Relaxed surfaces of TlPb5Cs6Br18 (P-1)

Miller indices refer to the conventional cell with roughly a = 11.6 Å, b = 14.2 Å, c = 16.4 Å, alpha = 71.4°, beta = 87.8°, gamma = 67.3°. A slab's termination, or an adsorbate's site, needn't be the most stable one. Unless it was free, the lattice is the bulk crystal's, which may come from another functional.

A (10-2) slab (72 Br, 24 Cs, 20 Pb and 4 Tl atoms), relaxed in r2SCAN+rVV10 with the first 37 atoms held:
120
Lattice="14.1428 0 0 0.2887 25.2952 0 0 0 29.3863" pbc="T T F"
Br 3.034 8.392 11.997
Tl 0 0 13.323
Pb 0.199 8.402 13.33
Pb 7.216 12.648 13.323
Pb 14.232 16.893 13.316
Pb 7.291 21.04 13.292
Pb 7.141 4.255 13.354
Br 4.417 4.168 14.496
Br 11.725 8.489 14.499
Br 4.509 12.667 14.521
Br 4.546 20.963 14.462
Br 11.397 16.903 14.65
Br 11.547 25.164 14.627
Br 0.514 5.773 14.737
Br 7.695 6.806 14.809
Br 0.605 14.389 14.786
Br 0.747 22.563 14.844
Br 7.734 23.578 14.814
Br 7.837 15.203 14.876
Cs 4.88 17.378 15.034
Cs 11.945 3.433 15.117
Cs 12.012 12.072 15.114
Cs 12.016 20.514 15.123
Cs 4.679 0.609 15.169
Cs 4.903 9.08 15.233
Br 8.318 10.956 15.513
Br 8.088 2.63 15.58
Br 1.196 10.1 15.586
Br 1.2 18.442 15.599
Br 8.31 19.177 15.594
Br 1.105 1.625 15.74
Pb 2.252 4.189 16.597
Pb 9.462 8.412 16.635
Pb 2.365 12.668 16.633
Tl 9.468 16.837 16.597
Pb 2.427 21.005 16.56
Pb 9.473 25.262 16.558
Br 10.205 14.405 8.429
Br 9.801 6.086 8.491
Br 3.585 6.678 8.494
Br 9.825 22.777 8.513
Br 3.231 23.569 8.457
Cs 7.189 3.689 8.621
Br 11.043 10.234 8.602
Br 2.683 15.079 8.588
Br 3.572 2.445 8.719
Br 4.31 10.531 8.73
Cs 14.131 17.508 8.7
Cs 7.224 20.379 8.722
Cs 0.633 9.039 8.795
Cs 7.761 11.911 8.802
Br 10.46 18.591 8.786
Br 10.384 1.908 8.923
Br 3.381 19.191 8.894
Cs 0.268 0.616 8.97
Pb 4.68 0.038 9.811
Pb 11.918 12.658 9.836
Pb 11.686 21.092 9.781
Pb 11.584 4.299 9.89
Pb 4.505 16.81 9.896
Tl 4.904 8.352 10.124
Br 6.571 6.431 10.917
Br 13.212 23.399 10.924
Br 13.382 6.774 10.999
Br 6.198 14.282 11.053
Br 13.18 15.169 11.171
Br 6.283 22.73 11.198
Cs 9.876 8.192 11.471
Cs 9.518 16.365 11.486
Cs 2.44 21.713 11.547
Cs 2.34 4.516 11.587
Cs 9.726 24.8 11.555
Br 6.59 1.864 11.704
Br 13.448 2.665 11.701
Br 13.787 10.899 11.733
Cs 2.469 13.127 11.655
Br 13.686 19.363 11.743
Br 6.633 10.07 11.753
Br 6.546 18.533 11.758
Br 2.896 0.186 11.918
Br 9.991 12.428 11.923
Br 10.055 21.011 12.099
Br 9.96 4.533 12.194
Br 2.836 16.759 12.19
Br 3.381 6.783 17.643
Br 10.808 14.471 17.627
Br 10.5 5.723 17.674
Br 3.594 23.624 17.738
Br 3.802 15.233 17.797
Br 10.588 22.567 17.761
Cs 13.902 7.744 17.905
Cs 6.886 21.72 17.871
Cs 14.036 24.52 17.861
Cs 6.678 5.075 18.016
Cs 7.004 13.024 18.048
Br 11.328 18.401 18.114
Br 4.096 11.047 18.219
Cs 14.277 16.303 18.152
Br 4.403 19.152 18.249
Br 11.096 1.626 18.259
Br 4.124 2.512 18.34
Br 7.273 8.606 18.339
Br 11.198 10.344 18.281
Br 14.107 4.229 18.391
Br 0.145 12.802 18.44
Br 14.255 20.918 18.405
Br 7.174 25.181 18.427
Br 7.665 16.66 18.516
Pb 11.211 3.975 19.817
Pb 11.283 20.729 19.78
Pb 4.01 0.164 19.852
Pb 11.482 12.622 19.861
Pb 4.599 16.936 19.908
Tl 3.746 8.635 20.246
Br 8.716 20.276 20.547
Br 1.409 0.527 20.591
Br 8.63 3.703 20.645
Br 1.018 9.299 20.656
Br 8.972 12.635 20.915
Br 2.137 17.218 20.955
